Relaxed structures: Cmc21 Ca3Ti2O7(100) on Cmc21 HfGeTe4(010)

3 cells of Ca3Ti2O7(100) on 2 of HfGeTe4(010), with [011] along [100]; the film is strained by +3.9% and −4.0% in the plane and +0.2% along its normal. The learned potential PET-MAD placed the film on the substrate, for up to three pairs of terminations. DFT then relaxed up to 6 Å on each side of the interface, with the rest of the substrate held and the rest of the film rigid, and the same atoms of each slab alone.

The interface (36 Ca, 12 Ge, 12 Hf, 84 O, 48 Te and 24 Ti atoms), relaxed in r2SCAN+rVV10:
216
Lattice="-7.9606 0 0 -3.9803 -11.0356 0 0 0 57.6" pbc="T T F"
Te -7.958 -0.343 7.241
Te -3.978 -0.343 7.241
Te -7.959 -8.937 8.487
Te -3.979 -8.937 8.487
Te -5.976 -3.018 8.829
Te -1.996 -3.018 8.829
Hf -9.952 -11.005 9.368
Hf -5.972 -11.005 9.368
Te -9.951 -6.356 10.494
Te -5.971 -6.356 10.494
Ge -7.963 -3.4 10.593
Ge -3.983 -3.4 10.593
Ge -9.952 -8.925 11.271
Ge -5.972 -8.925 11.271
Te -7.961 -0.827 11.376
Te -3.981 -0.827 11.376
Hf -7.961 -5.508 12.495
Hf -3.98 -5.508 12.495
Te -7.961 -8.511 13.019
Te -3.98 -8.511 13.019
Te -5.97 -3.447 13.327
Te -1.99 -3.447 13.327
Te -9.951 -5.843 14.661
Te -5.97 -5.843 14.661
Te -5.97 -0.325 15.278
Te -1.99 -0.325 15.278
Te -9.951 -8.965 16.612
Te -5.97 -8.965 16.612
Te -7.961 -2.993 16.92
Te -3.98 -2.993 16.92
Hf -7.961 -11.026 17.444
Hf -3.98 -11.026 17.444
Te -7.961 -6.356 18.593
Te -3.98 -6.356 18.593
Ge -5.97 -3.428 18.667
Ge -1.99 -3.428 18.667
Ge -7.961 -8.946 19.37
Ge -3.98 -8.946 19.37
Te -5.97 -0.838 19.444
Te -1.99 -0.838 19.444
Hf -5.97 -5.508 20.593
Hf -1.99 -5.508 20.593
Te -9.951 -8.511 21.116
Te -5.97 -8.511 21.116
Te -7.961 -3.447 21.424
Te -3.98 -3.447 21.424
Te -7.961 -5.843 22.758
Te -3.98 -5.843 22.758
Te -7.961 -0.325 23.376
Te -3.98 -0.325 23.376
Te -7.961 -8.965 24.71
Te -3.98 -8.965 24.71
Te -5.97 -2.993 25.018
Te -1.99 -2.993 25.018
Hf -5.97 -0.006 25.547
Hf -1.99 -0.003 25.542
Te -9.945 -6.415 26.685
Te -5.957 -6.4 26.659
Ge -7.965 -3.439 26.758
Ge -3.981 -3.439 26.761
Ge -9.944 -8.983 27.503
Ge -5.967 -8.968 27.49
Te -7.958 -0.858 27.54
Te -3.972 -0.857 27.543
Hf -7.957 -5.522 28.648
Hf -3.981 -5.525 28.659
Te -3.981 -8.556 29.266
Te -7.944 -8.549 29.265
Te -6.02 -3.442 29.444
Te -2.022 -3.485 29.501
Te -5.906 -5.866 30.769
Te -9.897 -5.913 30.859
O -9.24 -10.862 33.045
O -9.764 -7.694 32.982
O -5.249 -7.153 33.016
Ca -3.807 -8.911 33.144
O -5.771 -3.862 33.109
O -1.271 -3.345 33.098
O -1.793 -0.251 33.057
Ca -7.861 -9.061 33.2
Ca -3.747 -1.555 33.168
Ca -3.897 -5.307 33.347
Ca -7.801 -5.128 33.253
Ca -7.833 -1.614 33.256
O -5.989 -9.115 34.649
O -7.576 -6.917 34.65
O -9.903 -5.438 34.595
O -11.546 -10.576 34.676
O -3.586 -3.239 34.712
O -6.017 -1.751 34.733
Ti -5.732 -10.981 34.912
Ti -9.708 -10.923 34.875
Ti -9.708 -7.308 34.893
Ti -5.769 -7.258 34.905
Ti -1.744 -3.534 34.909
Ti -5.742 -3.605 34.96
O -3.569 -7.621 35.142
O -9.115 -9.118 35.183
O -5.184 -5.454 35.236
O -7.564 -3.949 35.238
O -3.576 -0.291 35.177
O -1.169 -1.749 35.263
O -5.94 -7.499 36.84
O -9.439 -6.96 36.829
O -5.444 -10.609 36.861
Ca -7.512 -9.305 36.856
Ca -3.599 -9.27 36.852
Ca -7.612 -5.591 36.878
Ca -3.527 -5.598 36.869
O -1.948 -3.835 36.863
O -5.415 -3.266 36.882
Ca -7.479 -1.897 36.879
Ca -3.589 -1.911 36.873
O -5.916 -0.101 36.861
O -9.189 -9.118 38.476
O -3.581 -7.582 38.509
O -5.209 -5.44 38.476
O -7.561 -3.903 38.509
O -1.229 -1.761 38.476
O -3.581 -0.225 38.509
Ti -5.731 -10.986 38.771
Ti -9.705 -10.928 38.803
Ti -9.712 -7.308 38.771
Ti -5.725 -7.249 38.803
Ti -5.731 -3.629 38.771
Ti -1.745 -3.571 38.803
O -11.539 -10.644 39.001
O -7.559 -6.965 39.001
O -3.579 -3.287 39.001
O -5.901 -9.117 39.06
O -9.881 -5.438 39.06
O -5.901 -1.76 39.06
Ca -7.808 -9.011 40.492
Ca -3.789 -8.937 40.527
Ca -7.77 -5.258 40.527
Ca -3.827 -5.332 40.492
Ca -7.808 -1.654 40.492
Ca -3.789 -1.579 40.527
O -9.267 -10.775 40.703
O -9.781 -7.602 40.684
O -5.287 -7.096 40.703
O -5.801 -3.924 40.684
O -1.306 -3.418 40.703
O -1.821 -0.245 40.684
O -3.812 -9.439 42.743
O -7.275 -8.936 42.725
O -7.792 -5.761 42.743
O -3.294 -5.257 42.725
O -3.812 -2.082 42.743
O -7.275 -1.579 42.725
Ca -9.797 -10.85 42.935
Ca -5.78 -10.776 42.901
Ca -5.817 -7.172 42.935
Ca -9.761 -7.097 42.901
Ca -1.837 -3.493 42.935
Ca -5.78 -3.419 42.901
O -7.891 -10.956 44.368
O -9.548 -8.804 44.424
O -3.911 -7.277 44.368
O -5.568 -5.125 44.424
O -7.891 -3.599 44.368
O -1.588 -1.446 44.424
Ti -7.717 -9.088 44.623
Ti -3.737 -5.41 44.623
Ti -7.717 -1.731 44.623
Ti -3.742 -9.148 44.655
Ti -7.722 -5.47 44.655
Ti -3.742 -1.791 44.655
O -11.176 -10.958 44.95
O -5.569 -9.424 44.921
O -7.195 -7.279 44.95
O -9.549 -5.745 44.921
O -3.215 -3.601 44.95
O -5.569 -2.067 44.921
O -7.918 -9.33 46.567
O -3.456 -8.785 46.565
Ca -9.592 -7.422 46.555
Ca -5.507 -7.431 46.551
O -3.938 -5.652 46.567
O -7.436 -5.106 46.565
Ca -1.527 -3.753 46.551
Ca -5.611 -3.743 46.555
O -7.918 -1.973 46.567
O -3.456 -1.428 46.565
Ca -5.507 -0.074 46.551
Ca -1.631 -0.065 46.555
O -11.121 -10.962 48.197
O -5.563 -9.469 48.249
O -7.141 -7.284 48.197
O -9.544 -5.791 48.249
O -3.161 -3.605 48.197
O -5.563 -2.112 48.249
Ti -7.728 -9.079 48.532
Ti -3.737 -9.143 48.509
Ti -7.717 -5.465 48.509
Ti -3.748 -5.401 48.532
Ti -3.737 -1.786 48.509
Ti -7.728 -1.722 48.532
O -9.556 -8.766 48.739
O -5.575 -5.087 48.739
O -1.595 -1.409 48.739
O -7.934 -10.956 48.772
O -3.954 -7.277 48.772
O -7.934 -3.599 48.772
Ca -9.854 -10.869 50.134
Ca -5.873 -7.191 50.134
Ca -1.893 -3.512 50.134
Ca -5.781 -10.716 50.205
Ca -9.762 -7.037 50.205
Ca -5.781 -3.359 50.205
O -3.78 -9.459 50.372
O -7.257 -8.956 50.377
O -7.76 -5.781 50.372
O -3.277 -5.278 50.377
O -3.78 -2.102 50.372
O -7.257 -1.599 50.377

The strained slab of Cmc21 Ca3Ti2O7(100) alone (36 Ca, 84 O and 24 Ti atoms), relaxed in r2SCAN+rVV10:
144
Lattice="-7.9606 0 0 -3.9803 -11.0356 0 0 0 30.72" pbc="T T F"
O -9.257 -10.847 6.693
O -9.77 -7.674 6.699
O -5.273 -7.171 6.693
O -5.79 -3.997 6.699
O -1.292 -3.492 6.694
O -1.813 -0.32 6.699
Ca -7.88 -9.075 6.937
Ca -3.795 -8.921 6.864
Ca -3.899 -5.396 6.937
Ca -7.777 -5.244 6.865
Ca -7.88 -1.718 6.937
Ca -3.801 -1.565 6.865
O -11.565 -10.648 8.332
O -5.975 -9.168 8.303
O -7.583 -6.969 8.332
O -1.995 -5.489 8.304
O -3.603 -3.29 8.332
O -5.975 -1.81 8.303
Ti -9.734 -10.97 8.54
Ti -5.752 -7.293 8.539
Ti -1.772 -3.614 8.539
Ti -5.74 -11.032 8.562
Ti -9.719 -7.352 8.563
Ti -5.739 -3.674 8.563
O -3.585 -7.685 8.832
O -7.565 -4.007 8.832
O -3.587 -0.328 8.832
O -9.143 -9.175 8.876
O -5.162 -5.497 8.876
O -1.182 -1.818 8.877
O -5.454 -10.678 10.505
Ca -7.507 -9.333 10.52
Ca -3.623 -9.321 10.519
O -5.938 -7.545 10.5
O -9.432 -6.999 10.505
Ca -3.526 -5.654 10.52
Ca -7.601 -5.643 10.519
O -1.958 -3.865 10.5
O -5.452 -3.32 10.505
Ca -7.508 -1.976 10.52
Ca -3.62 -1.964 10.519
O -5.94 -0.187 10.5
O -9.201 -9.171 12.124
O -5.22 -5.493 12.124
O -1.24 -1.814 12.124
O -3.592 -7.634 12.156
O -7.573 -3.956 12.156
O -3.592 -0.277 12.156
Ti -9.723 -7.361 12.419
Ti -5.743 -3.682 12.419
Ti -1.762 -0.003 12.419
Ti -9.716 -10.981 12.45
Ti -5.736 -7.302 12.45
Ti -1.756 -3.624 12.45
O -11.55 -10.697 12.648
O -7.57 -7.018 12.648
O -3.59 -3.339 12.648
O -5.912 -9.17 12.707
O -9.893 -5.491 12.707
O -5.912 -1.813 12.707
Ca -7.819 -9.064 14.139
Ca -3.839 -5.385 14.139
Ca -7.819 -1.707 14.139
Ca -3.801 -8.989 14.174
Ca -7.781 -5.311 14.174
Ca -3.801 -1.632 14.174
O -9.793 -7.655 14.331
O -5.812 -3.977 14.331
O -1.832 -0.298 14.331
O -9.278 -10.828 14.351
O -5.298 -7.149 14.351
O -1.318 -3.471 14.351
O -3.824 -9.492 16.391
O -7.286 -8.988 16.372
O -7.804 -5.814 16.391
O -3.306 -5.31 16.372
O -3.823 -2.135 16.391
O -7.286 -1.631 16.372
Ca -5.792 -10.829 16.548
Ca -9.772 -7.15 16.548
Ca -5.792 -3.472 16.548
Ca -9.809 -10.903 16.582
Ca -5.828 -7.225 16.582
Ca -1.848 -3.546 16.582
O -7.903 -11.009 18.015
O -3.922 -7.33 18.015
O -7.903 -3.652 18.015
O -9.559 -8.856 18.071
O -5.579 -5.178 18.071
O -1.599 -1.499 18.071
Ti -3.753 -9.201 18.303
Ti -7.729 -9.141 18.27
Ti -7.734 -5.522 18.303
Ti -3.748 -5.463 18.27
Ti -7.729 -1.784 18.27
Ti -3.753 -1.844 18.303
O -11.187 -11.011 18.597
O -5.58 -9.477 18.568
O -7.207 -7.332 18.597
O -9.56 -5.798 18.568
O -3.226 -3.654 18.597
O -5.58 -2.12 18.568
O -7.929 -9.383 20.214
O -3.467 -8.837 20.212
Ca -9.603 -7.474 20.202
Ca -5.518 -7.484 20.198
O -3.949 -5.704 20.214
O -7.447 -5.159 20.212
Ca -5.623 -3.796 20.202
Ca -1.538 -3.805 20.198
O -7.929 -2.026 20.214
O -3.467 -1.48 20.212
Ca -5.518 -0.127 20.198
Ca -1.643 -0.117 20.202
O -11.133 -11.015 21.844
O -7.153 -7.337 21.844
O -3.172 -3.658 21.844
O -5.575 -9.522 21.896
O -9.555 -5.843 21.896
O -5.575 -2.165 21.896
Ti -3.748 -9.196 22.157
Ti -7.739 -9.132 22.179
Ti -7.729 -5.518 22.157
Ti -3.759 -5.454 22.179
Ti -7.739 -1.775 22.179
Ti -3.748 -1.839 22.157
O -7.946 -11.009 22.419
O -9.567 -8.818 22.386
O -3.966 -7.33 22.419
O -5.587 -5.14 22.386
O -7.946 -3.652 22.419
O -1.606 -1.461 22.386
Ca -9.865 -10.922 23.781
Ca -5.885 -7.243 23.781
Ca -1.904 -3.565 23.781
Ca -5.793 -10.768 23.853
Ca -9.773 -7.09 23.853
Ca -5.793 -3.411 23.853
O -3.791 -9.512 24.019
O -7.269 -9.009 24.024
O -7.771 -5.834 24.019
O -3.288 -5.331 24.024
O -3.791 -2.155 24.019
O -7.269 -1.652 24.024
